Relaxed crystal structures

Cr16SiB15 (Amm2), relaxed in PBEsol:
{"group": "Amm2", "cell": {"a": 5.882, "b": 5.821, "c": 15.665}, "sites": [["Si", "2a", 0, 0, -0.0089], ["B", "2a", 0, 0, 0.4985], ["B", "2b", 0.5, 0, 0.0016], ["B", "2b", 0.5, 0, 0.5053], ["B", "4c", 0.2619, 0, 0.0704], ["B", "4c", 0.2473, 0, 0.5654], ["B", "4d", 0, 0.2476, 0.2493], ["B", "4e", 0.5, 0.2505, 0.2505], ["B", "8f", 0.2493, 0.2499, 0.3146], ["Cr", "2a", 0, 0, 0.8484], ["Cr", "2a", 0, 0, 0.355], ["Cr", "2b", 0.5, 0, 0.8548], ["Cr", "2b", 0.5, 0, 0.3544], ["Cr", "4c", 0.2527, 0, 0.211], ["Cr", "4c", 0.2528, 0, 0.7097], ["Cr", "4d", 0, 0.2529, 0.1064], ["Cr", "4e", 0.5, 0.2527, 0.1071], ["Cr", "8f", 0.2718, 0.2606, 0.959]]}
